Relaxed point defects in BiNbO4 (P-1)

Each is one defect in a periodic cell, named by the atoms that it adds and removes. Nearby atoms may have rearranged, and its site needn't be the most stable one. Unless it was free, the lattice is the bulk crystal's, which may come from another functional.

Bi in place of one Nb atom (Bi13Nb11O48), loosely relaxed in r2SCAN:
72
Lattice="5.5366 -7.9268 0.0914 5.5097 -1.9863 -7.7195 11.0708 7.1004 0.1113" pbc="T T T"
O 9.98 0.405 -7.271
O 9.972 -7.254 -7.242
O 15.533 0.073 -7.183
Bi 12.244 -8.43 -6.668
O 8.515 -3.208 -6.65
Bi 12.232 -0.779 -6.651
O 14.069 -3.451 -6.581
Bi 17.775 -1.07 -6.596
O 14.057 4.138 -6.589
O 5.817 -2.496 -6.362
Nb 6.926 -4.21 -6.303
O 11.343 -2.768 -6.276
Nb 12.454 -4.465 -6.217
O 16.911 -3.056 -6.232
Nb 12.464 3.17 -6.229
O 13.32 -6.261 -5.893
O 7.796 -5.97 -5.92
O 13.328 1.397 -5.884
O 10.689 -5.191 -5.411
O 16.197 2.203 -5.393
O 10.656 2.478 -5.425
Nb 9.506 -6.648 -5.159
O 8.242 -0.772 -5.199
Nb 9.479 1.025 -5.175
O 13.783 -1.056 -5.094
Nb 15.057 0.722 -5.107
O 19.323 -1.341 -5.037
O 10.835 -0.432 -4.859
O 5.312 -0.186 -4.928
O 16.419 -0.695 -4.786
Bi 15.104 -2.79 -4.682
Bi 9.581 -2.46 -4.738
Bi 15.165 4.902 -4.679
O 13.13 -4.019 -4.256
O 7.447 -3.753 -4.242
O 12.971 3.611 -4.197
O 9.11 -6.435 -3.339
O 14.659 0.955 -3.287
O 9.084 1.245 -3.345
Bi 7.002 -7.716 -2.833
Bi 12.496 -0.284 -2.776
Bi 6.93 0.006 -2.828
O 11.186 -2.325 -2.706
O 5.702 -2.101 -2.738
O 16.814 -2.639 -2.566
O 2.812 -1.493 -2.481
Nb 7.075 -3.519 -2.407
O 8.313 -1.734 -2.418
Nb 12.603 3.819 -2.355
Bi 12.621 -3.785 -2.267
O 13.863 -2.004 -2.306
O 11.508 -5.507 -2.12
O 5.91 -4.974 -2.126
O 11.471 2.327 -2.106
O 8.825 -4.211 -1.674
O 14.315 3.151 -1.606
O 8.918 3.471 -1.593
Nb 9.667 -5.97 -1.252
O 5.196 0.198 -1.298
Nb 9.67 1.639 -1.261
O 16.316 -0.296 -1.182
O 10.765 -0.058 -1.245
Nb 15.198 1.39 -1.208
O 8.064 -6.973 -0.933
Bi 4.346 -1.775 -0.906
O 13.592 0.396 -0.894
O 8.055 0.675 -0.944
Bi 9.823 -2.017 -0.836
Bi 9.94 5.629 -0.832
O 6.649 -2.901 -0.322
O 12.118 4.428 -0.276
O 12.031 -3.258 -0.227

Bi in place of one Nb atom (Bi13Nb11O48, charge +2), loosely relaxed in r2SCAN:
72
Lattice="5.5366 -7.9268 0.0914 5.5097 -1.9863 -7.7195 11.0708 7.1004 0.1113" pbc="T T T"
O 10.036 0.38 -7.262
O 9.991 -7.208 -7.207
O 15.501 0.084 -7.196
O 8.741 -3.442 -6.888
Bi 12.265 -8.425 -6.668
Bi 12.318 -0.708 -6.661
O 14.095 -3.378 -6.628
Bi 17.777 -1.04 -6.561
O 14.069 4.196 -6.639
Nb 6.954 -4.272 -6.364
O 5.959 -2.546 -6.349
Nb 12.467 3.192 -6.255
O 16.896 -3.039 -6.198
O 11.357 -2.644 -6.22
Bi 12.394 -4.462 -6.127
O 13.322 -6.322 -5.976
O 7.785 -6.019 -5.867
O 13.353 1.443 -5.872
O 16.271 2.16 -5.443
O 10.674 2.483 -5.439
O 10.604 -5.122 -5.243
O 8.296 -0.795 -5.248
Nb 9.531 1.008 -5.18
Nb 9.495 -6.69 -5.1
Nb 15.051 0.752 -5.06
O 19.318 -1.35 -4.994
O 13.805 -1.01 -5.047
O 5.307 -0.198 -4.933
O 10.88 -0.399 -4.819
Bi 15.15 -2.753 -4.687
Bi 9.705 -2.443 -4.719
O 16.4 -0.694 -4.741
Bi 15.174 4.881 -4.739
O 7.512 -3.747 -4.276
O 13.047 3.642 -4.192
O 13.075 -4.04 -4.121
O 9.067 1.217 -3.37
O 9.102 -6.449 -3.277
O 14.656 1.086 -3.264
Bi 6.942 -7.656 -2.793
O 5.628 -2.136 -2.777
Bi 12.506 -0.312 -2.766
Bi 7.005 -0.025 -2.825
O 11.24 -2.394 -2.719
O 11.327 5.291 -2.665
Nb 7.063 -3.553 -2.48
O 2.816 -1.439 -2.425
Nb 12.614 3.833 -2.368
Nb 12.588 -3.819 -2.269
O 8.257 -1.767 -2.345
O 5.938 -5.034 -2.171
O 13.824 -2.016 -2.25
O 11.451 2.371 -2.138
O 11.442 -5.316 -2.037
O 8.787 3.449 -1.648
O 8.689 -4.23 -1.547
O 14.434 3.338 -1.499
O 10.736 -0.052 -1.265
O 5.188 0.14 -1.284
Nb 9.67 1.68 -1.274
Nb 9.631 -5.962 -1.224
O 16.25 -0.3 -1.158
Nb 15.218 1.425 -1.161
Bi 4.352 -1.795 -1.003
O 8.03 0.713 -0.973
O 8.055 -6.986 -0.875
O 13.572 0.53 -0.892
Bi 9.857 -2.01 -0.8
Bi 9.852 5.61 -0.844
O 6.163 -2.802 -0.375
O 12.141 4.349 -0.287
O 12.123 -3.206 -0.248

Bi in place of one Nb atom (Bi13Nb11O48, charge -2), loosely relaxed in r2SCAN:
72
Lattice="5.5366 -7.9268 0.0914 5.5097 -1.9863 -7.7195 11.0708 7.1004 0.1113" pbc="T T T"
O 10.178 0.297 -7.309
O 10.037 -7.127 -7.228
O 15.391 0.034 -7.155
Bi 6.763 -0.552 -6.764
O 14.136 -3.15 -6.68
Bi 12.297 -0.836 -6.658
O 8.502 -3.253 -6.638
Bi 17.73 -1.031 -6.63
O 14.071 4.13 -6.585
O 11.129 -2.63 -6.475
Nb 6.903 -4.214 -6.259
O 5.797 -2.531 -6.317
Bi 12.41 -4.516 -6.183
O 16.949 -3.042 -6.23
Nb 12.468 3.159 -6.24
O 13.495 -6.497 -6.052
O 7.684 -6.032 -5.898
O 13.311 1.402 -5.8
O 10.631 2.518 -5.492
O 16.165 2.176 -5.359
Nb 9.433 -6.66 -5.157
O 10.293 -5.025 -5.232
O 8.291 -0.868 -5.183
Nb 9.588 0.95 -5.212
O 19.271 -1.355 -5.08
Nb 15.022 0.714 -5.061
O 10.834 -8.068 -4.865
O 13.727 -1.062 -4.903
O 10.965 -0.422 -4.851
Bi 9.588 -2.615 -4.776
O 16.392 -0.714 -4.787
Bi 15.152 -2.776 -4.729
Bi 15.13 4.918 -4.64
O 7.472 -3.744 -4.256
O 12.963 3.6 -4.165
O 13.23 -4.018 -4.028
O 9.185 1.222 -3.392
O 9.043 -6.536 -3.299
O 14.668 0.952 -3.232
Bi 7.021 -0.128 -2.975
O 5.709 -2.082 -2.893
Bi 6.99 -7.702 -2.797
Bi 12.527 -0.352 -2.797
O 11.338 -2.327 -2.663
O 2.814 -1.481 -2.555
O 16.812 -2.631 -2.534
Nb 7.056 -3.575 -2.356
O 8.354 -1.776 -2.391
Nb 12.634 -3.768 -2.268
Nb 12.611 3.846 -2.329
O 11.408 -5.213 -2.151
O 5.928 -5.093 -2.229
O 13.873 -1.983 -2.182
O 11.441 2.381 -2.046
O 8.751 -4.291 -1.628
O 14.361 3.191 -1.609
O 8.815 3.46 -1.57
O 5.271 0.239 -1.484
Nb 9.718 -6.007 -1.284
Nb 9.619 1.674 -1.286
O 10.735 -0.047 -1.2
Nb 15.215 1.426 -1.175
O 16.3 -0.294 -1.082
O 8.004 0.711 -1.094
O 2.577 0.89 -0.969
Bi 4.421 -1.709 -0.937
Bi 9.83 -1.967 -0.759
O 13.621 0.472 -0.822
Bi 9.912 5.634 -0.784
O 6.453 -2.886 -0.595
O 12.16 4.425 -0.25
O 12.142 -3.255 -0.216

Bi in place of one Nb atom (Bi13Nb11O48, charge -1, atomic moments summing to 0.9 μB), loosely relaxed in r2SCAN:
72
Lattice="5.5366 -7.9268 0.0914 5.5097 -1.9863 -7.7195 11.0708 7.1004 0.1113" pbc="T T T"
O 10.111 0.315 -7.291
O 10.046 -7.159 -7.234
O 15.392 0.058 -7.164
Bi 6.735 -0.561 -6.769
O 14.121 -3.183 -6.663
O 8.522 -3.25 -6.617
Bi 17.741 -1.041 -6.63
Bi 12.307 -0.819 -6.647
O 14.067 4.133 -6.585
O 11.205 -2.671 -6.396
Nb 6.918 -4.219 -6.278
O 5.809 -2.536 -6.315
Bi 12.43 -4.492 -6.188
O 16.935 -3.041 -6.227
Nb 12.464 3.162 -6.249
O 13.39 -6.446 -5.966
O 7.739 -6.014 -5.907
O 13.309 1.403 -5.81
O 10.618 2.513 -5.5
O 16.196 2.165 -5.358
O 10.466 -5.074 -5.276
Nb 9.464 -6.671 -5.156
O 8.293 -0.842 -5.199
Nb 9.572 0.96 -5.196
O 19.291 -1.349 -5.088
Nb 15.028 0.722 -5.067
O 13.732 -1.053 -4.932
O 5.29 -0.175 -4.949
O 16.382 -0.724 -4.791
O 10.942 -0.411 -4.846
Bi 15.153 -2.767 -4.703
Bi 9.578 -2.581 -4.747
Bi 15.125 4.905 -4.646
O 7.486 -3.752 -4.236
O 12.959 3.599 -4.178
O 13.151 -4.01 -4.092
O 9.173 1.22 -3.383
O 9.065 -6.487 -3.319
O 14.667 0.952 -3.239
O 5.71 -2.095 -2.851
Bi 7.004 -0.112 -2.943
Bi 6.983 -7.705 -2.805
Bi 12.529 -0.349 -2.794
O 11.319 -2.329 -2.656
O 2.816 -1.484 -2.566
O 16.812 -2.628 -2.546
Nb 7.058 -3.574 -2.365
O 8.357 -1.772 -2.412
Nb 12.62 -3.782 -2.279
Nb 12.609 3.841 -2.341
O 5.927 -5.078 -2.203
O 13.878 -2 -2.234
O 11.408 -5.223 -2.131
O 11.437 2.385 -2.052
O 8.747 -4.273 -1.605
O 14.353 3.182 -1.608
O 8.804 3.452 -1.626
O 5.256 0.236 -1.447
Nb 9.699 -6.007 -1.268
Nb 9.624 1.67 -1.28
O 10.736 -0.041 -1.206
Nb 15.208 1.418 -1.179
O 16.304 -0.304 -1.101
O 8.004 0.705 -1.069
O 2.561 0.888 -0.989
Bi 4.396 -1.726 -0.942
Bi 9.846 -1.983 -0.793
O 13.618 0.446 -0.827
Bi 9.902 5.63 -0.812
O 6.46 -2.855 -0.541
O 12.171 4.437 -0.261
O 12.151 -3.247 -0.234

Bi in place of one Nb atom (Bi13Nb11O48, charge +1, atomic moments summing to 0.9 μB), loosely relaxed in r2SCAN:
72
Lattice="5.5366 -7.9268 0.0914 5.5097 -1.9863 -7.7195 11.0708 7.1004 0.1113" pbc="T T T"
O 10.038 0.373 -7.27
O 10.004 -7.204 -7.223
O 15.483 0.091 -7.187
Bi 12.248 -8.446 -6.67
O 8.616 -3.29 -6.666
Bi 12.303 -0.741 -6.659
O 14.111 -3.361 -6.625
Bi 17.763 -1.039 -6.592
O 14.073 4.174 -6.599
Nb 6.932 -4.233 -6.307
O 11.316 -2.682 -6.275
O 5.875 -2.522 -6.317
Nb 12.475 3.187 -6.256
O 16.911 -3.039 -6.207
Bi 12.419 -4.472 -6.148
O 13.319 -6.344 -5.944
O 7.774 -6.001 -5.89
O 13.333 1.418 -5.859
O 10.657 2.491 -5.456
O 16.229 2.178 -5.39
O 10.601 -5.125 -5.303
O 8.273 -0.794 -5.223
Nb 9.545 0.999 -5.178
Nb 9.48 -6.68 -5.123
Nb 15.043 0.74 -5.071
O 19.317 -1.335 -5.034
O 13.788 -1.037 -5.045
O 5.303 -0.184 -4.932
O 16.4 -0.705 -4.763
O 10.882 -0.413 -4.844
Bi 15.156 -2.76 -4.685
Bi 9.619 -2.483 -4.734
Bi 15.158 4.897 -4.677
O 7.484 -3.746 -4.231
O 13.003 3.616 -4.186
O 13.084 -4.033 -4.139
O 9.115 1.221 -3.366
O 9.092 -6.43 -3.305
O 14.651 1.004 -3.259
Bi 7.001 -0.058 -2.859
Bi 6.949 -7.689 -2.807
O 5.68 -2.099 -2.777
Bi 12.517 -0.325 -2.765
O 11.283 -2.364 -2.685
O 16.838 -2.627 -2.559
O 2.83 -1.46 -2.518
Nb 7.054 -3.553 -2.41
O 8.312 -1.761 -2.383
Nb 12.62 3.834 -2.358
Nb 12.603 -3.802 -2.279
O 13.858 -2.013 -2.271
O 5.918 -5.036 -2.165
O 11.424 -5.26 -2.074
O 11.448 2.384 -2.087
O 8.795 3.448 -1.656
O 8.717 -4.229 -1.559
O 14.381 3.24 -1.563
O 5.225 0.217 -1.352
Nb 9.656 1.676 -1.274
Nb 9.652 -5.975 -1.238
O 10.742 -0.043 -1.242
Nb 15.201 1.419 -1.176
O 16.276 -0.305 -1.143
O 8.023 0.707 -0.989
O 2.535 0.913 -0.978
Bi 4.364 -1.746 -0.947
O 13.585 0.462 -0.869
Bi 9.864 -2.012 -0.817
Bi 9.876 5.622 -0.842
O 6.352 -2.82 -0.415
O 12.191 4.434 -0.271
O 12.15 -3.215 -0.249

Nb in place of one Bi atom (Bi11Nb13O48, charge +2), loosely relaxed in r2SCAN:
72
Lattice="5.5366 -7.9268 0.0914 5.5097 -1.9863 -7.7195 11.0708 7.1004 0.1113" pbc="T T T"
O 10.542 -7.48 -7.299
O 15.556 0.104 -7.203
O 10.045 0.555 -7.245
O 8.558 -3.253 -6.668
Bi 17.769 -1.084 -6.646
Bi 12.254 -0.785 -6.648
Nb 6.704 -0.542 -6.619
O 14.063 4.145 -6.611
O 14.079 -3.611 -6.53
O 5.975 -2.278 -6.473
Nb 12.428 -4.542 -6.277
Nb 7 -4.3 -6.319
Nb 12.427 3.15 -6.263
O 11.408 -2.786 -6.242
O 16.91 -3.035 -6.137
O 7.902 -5.991 -6.019
O 13.206 -6.401 -5.934
O 13.331 1.409 -5.868
O 16.193 2.279 -5.465
O 10.633 -5.174 -5.409
O 10.653 2.494 -5.363
O 8.167 -0.8 -5.324
O 13.849 -1.047 -5.15
Nb 9.461 1.036 -5.19
O 19.385 -1.327 -5.077
Nb 15.058 0.764 -5.12
Nb 9.557 -6.675 -5.018
O 10.755 -0.448 -4.879
O 5.455 -0.073 -4.914
Bi 9.624 -2.498 -4.757
Bi 15.113 -2.821 -4.691
O 16.47 -0.664 -4.748
Bi 15.06 4.816 -4.734
O 7.42 -3.717 -4.312
O 12.987 -4.146 -4.151
O 13.143 3.617 -4.158
O 9.04 1.191 -3.359
O 9.054 -6.434 -3.26
O 14.697 0.994 -3.302
Bi 17.873 -0.727 -2.845
Bi 6.936 -0.026 -2.789
O 16.802 -2.714 -2.655
O 11.251 -2.362 -2.702
O 5.723 -2.049 -2.726
Bi 12.526 -0.312 -2.734
Nb 7.042 -3.517 -2.469
O 8.33 -1.717 -2.514
Nb 12.583 -3.826 -2.359
O 2.772 -1.501 -2.43
O 5.897 -5.002 -2.286
O 13.813 -2.059 -2.313
Nb 12.657 3.79 -2.324
O 11.439 2.369 -2.11
O 11.349 -5.221 -1.981
O 8.775 -4.16 -1.716
O 8.76 3.41 -1.648
O 14.342 3.109 -1.461
O 16.211 -0.417 -1.387
O 5.018 0.301 -1.265
Nb 9.646 1.659 -1.272
Nb 9.601 -5.889 -1.151
O 10.787 -0.036 -1.241
Nb 15.305 1.364 -1.216
Bi 9.834 -2.025 -0.924
Bi 4.32 -1.773 -0.901
O 13.66 0.433 -0.857
O 8.054 0.633 -0.898
Bi 9.847 5.545 -0.906
O 7.792 -6.557 -0.432
O 6.621 -2.923 -0.366
O 12.137 4.455 -0.294
O 12.1 -3.177 -0.229

Nb in place of one Bi atom (Bi11Nb13O48, atomic moments summing to 1.8 μB), loosely relaxed in r2SCAN:
72
Lattice="5.5366 -7.9268 0.0914 5.5097 -1.9863 -7.7195 11.0708 7.1004 0.1113" pbc="T T T"
O 10.411 -7.549 -7.293
O 15.552 0.084 -7.206
O 10.027 0.522 -7.169
O 8.551 -3.179 -6.675
Bi 17.737 -1.048 -6.68
Bi 12.215 -0.795 -6.692
Nb 6.697 -0.446 -6.609
O 14.084 4.157 -6.592
O 14.092 -3.636 -6.547
O 5.922 -2.341 -6.37
Nb 12.422 -4.537 -6.26
Nb 6.94 -4.167 -6.333
O 11.407 -2.8 -6.28
O 16.91 -3.022 -6.173
Nb 12.446 3.194 -6.231
O 7.856 -5.941 -6.026
O 13.2 -6.404 -5.886
O 13.319 1.406 -5.877
O 10.632 -5.188 -5.459
O 16.186 2.249 -5.448
Nb 9.513 1.011 -5.277
O 10.663 2.529 -5.345
O 13.81 -1.071 -5.169
Nb 15.047 0.747 -5.168
Nb 9.487 -6.647 -5.058
O 19.338 -1.315 -5.073
O 8.115 -0.799 -5.088
O 10.782 -0.472 -4.871
O 5.367 -0.087 -4.879
O 16.461 -0.676 -4.757
Bi 15.069 -2.832 -4.687
Bi 9.562 -2.469 -4.722
Bi 15.147 4.89 -4.749
O 7.464 -3.745 -4.281
O 13.006 -4.126 -4.164
O 13.114 3.619 -4.166
O 9.05 -6.372 -3.291
O 14.684 0.939 -3.328
O 9.101 1.176 -3.335
Bi 7.062 -0.077 -2.952
Bi 17.87 -0.732 -2.884
Bi 12.561 -0.328 -2.768
O 16.802 -2.699 -2.674
O 11.282 -2.365 -2.67
O 5.764 -2.056 -2.727
O 8.389 -1.747 -2.488
Nb 7.061 -3.546 -2.434
O 13.874 -2.055 -2.368
O 2.783 -1.485 -2.423
O 5.903 -5.017 -2.281
Nb 12.59 -3.845 -2.33
Nb 12.668 3.796 -2.322
O 11.459 2.379 -2.091
O 11.389 -5.219 -1.973
O 8.788 -4.143 -1.675
O 8.788 3.417 -1.641
O 14.336 3.095 -1.494
O 16.235 -0.422 -1.392
Nb 9.628 1.62 -1.327
Nb 9.572 -5.948 -1.206
O 10.803 -0.037 -1.224
O 5.007 0.287 -1.241
Nb 15.283 1.347 -1.234
Bi 9.89 -2.044 -0.887
Bi 4.346 -1.757 -0.902
O 13.623 0.401 -0.881
O 8.051 0.627 -0.913
Bi 9.866 5.56 -0.9
O 7.777 -6.525 -0.367
O 6.615 -2.952 -0.355
O 12.14 4.492 -0.324
O 12.146 -3.162 -0.223

Nb in place of one Bi atom (Bi11Nb13O48, charge -2, atomic moments summing to 1.8 μB), loosely relaxed in r2SCAN:
72
Lattice="5.5366 -7.9268 0.0914 5.5097 -1.9863 -7.7195 11.0708 7.1004 0.1113" pbc="T T T"
O 9.975 -7.222 -7.239
O 15.491 0.047 -7.214
O 9.925 0.268 -7.216
O 8.745 -3.004 -6.681
Nb 7.309 -1.503 -6.748
Bi 12.228 -0.779 -6.72
O 14.092 -3.538 -6.551
Bi 17.729 -0.961 -6.608
O 19.567 -3.69 -6.52
O 5.596 -2.446 -6.426
Nb 6.907 -4.092 -6.283
Nb 12.489 -4.564 -6.223
O 16.855 -3.014 -6.211
O 11.467 -2.761 -6.25
Nb 12.443 3.234 -6.22
O 7.834 -5.996 -5.977
O 13.323 1.441 -5.908
O 13.326 -6.273 -5.828
O 16.255 2.105 -5.45
O 10.647 2.432 -5.519
O 10.668 -5.122 -5.412
Nb 9.51 0.944 -5.278
Nb 9.517 -6.629 -5.175
O 13.783 -1.056 -5.142
O 8.221 -0.9 -5.103
Nb 15.013 0.74 -5.144
O 19.201 -1.303 -4.968
O 10.865 -0.522 -4.852
O 5.186 -0.185 -4.864
O 16.389 -0.741 -4.758
Bi 15.118 -2.757 -4.669
Bi 9.846 -2.549 -4.674
Bi 15.092 4.992 -4.661
O 7.469 -3.724 -4.278
O 12.918 3.625 -4.19
O 12.956 -4.031 -4.136
O 9.184 1.164 -3.365
O 9.068 -6.356 -3.306
O 14.65 0.961 -3.316
Bi 6.99 -0.091 -2.913
O 5.762 -2.077 -2.757
Bi 17.999 -0.655 -2.815
O 11.271 -2.336 -2.654
Bi 12.558 -0.292 -2.748
O 16.811 -2.612 -2.608
O 2.838 -1.459 -2.522
Nb 7.112 -3.54 -2.419
O 8.352 -1.758 -2.39
Nb 12.617 -3.808 -2.271
O 13.885 -2.005 -2.326
Nb 12.628 3.851 -2.309
O 5.905 -4.974 -2.174
O 11.41 -5.234 -1.98
O 11.453 2.395 -2.036
O 14.358 3.164 -1.657
O 8.8 3.419 -1.662
O 8.784 -4.196 -1.588
O 5.203 0.2 -1.355
Nb 9.627 -6.02 -1.322
Nb 9.637 1.625 -1.343
O 16.24 -0.332 -1.23
O 10.775 -0.05 -1.232
Nb 15.25 1.4 -1.166
O 8.017 0.647 -0.979
Bi 4.376 -1.784 -0.922
O 13.581 0.458 -0.891
O 7.921 -7.021 -0.788
Bi 9.899 -2.031 -0.809
Bi 9.877 5.646 -0.826
O 12.146 -3.15 -0.256
O 6.599 -2.907 -0.333
O 12.233 4.552 -0.323

Nb in place of one Bi atom (Bi11Nb13O48, charge -1, atomic moments summing to 0.9 μB), loosely relaxed in r2SCAN:
72
Lattice="5.5366 -7.9268 0.0914 5.5097 -1.9863 -7.7195 11.0708 7.1004 0.1113" pbc="T T T"
O 9.976 -7.225 -7.21
O 15.489 0.069 -7.207
O 9.889 0.258 -7.249
Nb 7.382 -1.509 -6.776
O 8.742 -3.03 -6.68
Bi 12.244 -0.778 -6.694
O 14.092 -3.551 -6.559
Bi 17.766 -0.959 -6.592
O 19.576 -3.715 -6.523
O 5.655 -2.415 -6.399
Nb 12.485 -4.564 -6.254
Nb 6.902 -4.125 -6.296
Nb 12.467 3.218 -6.269
O 16.879 -3.023 -6.198
O 11.486 -2.763 -6.211
O 7.83 -6.003 -5.964
O 13.317 1.432 -5.899
O 13.331 -6.269 -5.834
O 10.651 2.424 -5.495
O 10.671 -5.116 -5.376
O 16.251 2.106 -5.44
Nb 9.522 -6.616 -5.151
O 13.804 -1.057 -5.151
Nb 9.496 0.982 -5.222
O 8.225 -0.877 -5.136
Nb 15.011 0.741 -5.11
O 19.228 -1.304 -4.98
O 10.857 -0.493 -4.867
Bi 4.055 -2.102 -4.769
O 16.39 -0.738 -4.76
O 5.184 -0.158 -4.805
Bi 15.166 -2.755 -4.702
Bi 9.864 -2.54 -4.656
O 7.469 -3.713 -4.305
O 12.94 3.613 -4.196
O 12.975 -4.056 -4.139
O 9.15 1.185 -3.378
O 9.012 -6.364 -3.284
O 14.643 0.961 -3.294
Bi 6.935 -0.083 -2.898
O 5.742 -2.088 -2.769
Bi 18.001 -0.643 -2.801
O 11.258 -2.343 -2.687
Bi 12.546 -0.273 -2.72
O 16.796 -2.635 -2.611
O 2.821 -1.469 -2.525
Nb 7.113 -3.551 -2.446
O 8.318 -1.749 -2.4
Nb 12.627 3.831 -2.351
Nb 12.642 -3.808 -2.32
O 13.842 -2.015 -2.287
O 5.901 -4.978 -2.174
O 11.449 2.388 -2.053
O 11.399 -5.216 -2.009
O 8.796 3.417 -1.656
O 8.781 -4.165 -1.612
O 14.345 3.155 -1.643
O 5.201 0.179 -1.361
Nb 9.656 -5.996 -1.314
Nb 9.64 1.633 -1.29
O 16.229 -0.337 -1.237
O 10.762 -0.049 -1.247
Nb 15.257 1.404 -1.142
O 8.027 0.659 -0.977
Bi 4.361 -1.806 -0.947
O 13.583 0.464 -0.871
Bi 9.892 5.63 -0.852
O 7.893 -7.009 -0.804
Bi 9.871 -2.046 -0.845
O 12.119 -3.169 -0.258
O 6.596 -2.913 -0.341
O 12.23 4.567 -0.316

Nb in place of one Bi atom (Bi11Nb13O48, charge +1, atomic moments summing to 0.9 μB), loosely relaxed in r2SCAN:
72
Lattice="5.5366 -7.9268 0.0914 5.5097 -1.9863 -7.7195 11.0708 7.1004 0.1113" pbc="T T T"
O 10.521 -7.483 -7.303
O 15.556 0.091 -7.214
O 10.021 0.545 -7.184
O 8.558 -3.196 -6.664
Bi 17.72 -1.06 -6.687
Bi 12.218 -0.772 -6.692
Nb 6.676 -0.494 -6.592
O 14.082 4.175 -6.602
O 14.081 -3.619 -6.547
O 5.96 -2.275 -6.415
Nb 12.413 -4.522 -6.268
Nb 6.991 -4.232 -6.33
O 11.405 -2.782 -6.262
Nb 12.444 3.197 -6.253
O 16.901 -3.019 -6.175
O 7.873 -5.95 -6.029
O 13.168 -6.407 -5.907
O 13.333 1.42 -5.894
O 16.195 2.284 -5.471
O 10.625 -5.171 -5.428
O 10.663 2.536 -5.358
Nb 9.491 1.046 -5.283
O 13.806 -1.042 -5.157
Nb 15.055 0.776 -5.17
O 19.335 -1.302 -5.066
O 8.068 -0.783 -5.131
Nb 9.507 -6.641 -5.034
O 10.756 -0.45 -4.882
O 5.368 -0.083 -4.885
O 16.461 -0.665 -4.775
Bi 15.066 -2.813 -4.685
Bi 9.587 -2.46 -4.723
Bi 15.102 4.891 -4.732
O 7.444 -3.717 -4.295
O 12.999 -4.126 -4.163
O 13.126 3.611 -4.172
O 9.086 1.181 -3.354
O 9.044 -6.374 -3.272
O 14.704 0.976 -3.328
Bi 17.884 -0.736 -2.9
Bi 7.049 -0.048 -2.917
Bi 12.553 -0.319 -2.777
O 16.808 -2.708 -2.669
O 11.272 -2.349 -2.695
O 5.753 -2.044 -2.73
O 8.382 -1.729 -2.509
O 2.792 -1.498 -2.456
Nb 7.058 -3.527 -2.446
O 13.864 -2.051 -2.378
O 5.907 -5.009 -2.292
Nb 12.579 -3.834 -2.339
Nb 12.678 3.79 -2.339
O 11.462 2.383 -2.092
O 11.357 -5.198 -1.966
O 8.765 -4.137 -1.672
O 8.777 3.422 -1.65
O 14.348 3.097 -1.48
O 16.236 -0.417 -1.399
O 4.994 0.299 -1.25
Nb 9.634 1.638 -1.328
Nb 9.569 -5.93 -1.187
O 10.812 -0.029 -1.229
Nb 15.31 1.347 -1.238
Bi 9.878 -2.031 -0.896
Bi 4.348 -1.751 -0.91
O 13.668 0.414 -0.885
O 8.056 0.632 -0.916
Bi 9.856 5.547 -0.926
O 6.6 -2.927 -0.359
O 7.799 -6.522 -0.321
O 12.147 4.502 -0.303
O 12.142 -3.145 -0.239

One interstitial Nb atom (Bi12Nb13O48, charge +3), loosely relaxed in r2SCAN:
73
Lattice="5.5366 -7.9268 0.0914 5.5097 -1.9863 -7.7195 11.0708 7.1004 0.1113" pbc="T T T"
O 10.05 -7.231 -7.238
O 15.522 0.156 -7.171
O 9.888 0.375 -7.236
Bi 12.241 -8.455 -6.754
O 13.969 -3.422 -6.766
Bi 17.753 -1.049 -6.677
O 8.524 -3.12 -6.572
O 14.117 4.204 -6.56
Bi 12.235 -0.393 -6.535
O 11.39 -2.662 -6.39
O 5.804 -2.461 -6.373
Nb 6.892 -4.147 -6.274
O 16.906 -3.046 -6.267
Nb 12.508 3.244 -6.241
Nb 12.377 -4.538 -6.062
O 7.779 -5.918 -5.891
O 13.309 -6.278 -5.782
O 13.357 1.454 -5.787
O 10.697 2.474 -5.477
O 10.576 -5.084 -5.384
O 16.234 2.245 -5.341
Nb 9.452 -6.635 -5.181
Nb 9.503 1.075 -5.158
O 19.358 -1.311 -5.128
O 13.747 -0.985 -5.054
Nb 15.094 0.757 -5.075
O 8.17 -0.784 -5.043
O 5.385 -0.15 -4.954
Bi 9.652 -2.461 -4.769
O 16.384 -0.738 -4.783
O 10.84 -0.402 -4.819
Bi 15.105 4.914 -4.704
Bi 15.106 -2.676 -4.642
O 13.045 -4.027 -4.173
O 7.463 -3.636 -4.212
O 13.001 3.615 -4.204
O 9.188 -6.508 -3.332
Bi 6.931 -0.019 -3.291
O 14.689 0.951 -3.253
O 9.108 1.221 -3.317
Bi 6.929 -7.667 -2.855
Bi 12.55 -0.347 -2.767
O 2.743 -1.484 -2.652
O 16.751 -2.668 -2.621
O 11.341 -2.361 -2.615
O 5.888 -1.941 -2.465
Nb 7.119 -3.622 -2.366
O 13.952 -2.044 -2.409
Nb 12.542 3.799 -2.394
Nb 12.651 -3.849 -2.311
O 5.912 -5.053 -2.21
O 11.448 -5.281 -2.054
O 8.303 -1.74 -2.039
O 11.427 2.348 -2.048
O 8.805 3.401 -1.659
O 8.772 -4.331 -1.646
O 14.303 3.181 -1.594
Nb 9.707 -6.066 -1.233
O 16.326 -0.306 -1.151
O 10.759 -0.056 -1.176
Nb 15.204 1.41 -1.204
Nb 9.628 1.623 -1.235
O 5.31 0.196 -1.145
O 2.585 0.772 -1.057
Bi 3.931 -1.759 -0.923
O 13.627 0.38 -0.857
Bi 9.894 5.634 -0.88
O 8.022 0.661 -0.81
Bi 10.082 -2.098 -0.728
Nb 6.91 -1.102 -0.499
O 6.543 -3.103 -0.288
O 12.282 4.562 -0.295
O 12.29 -3.243 -0.226
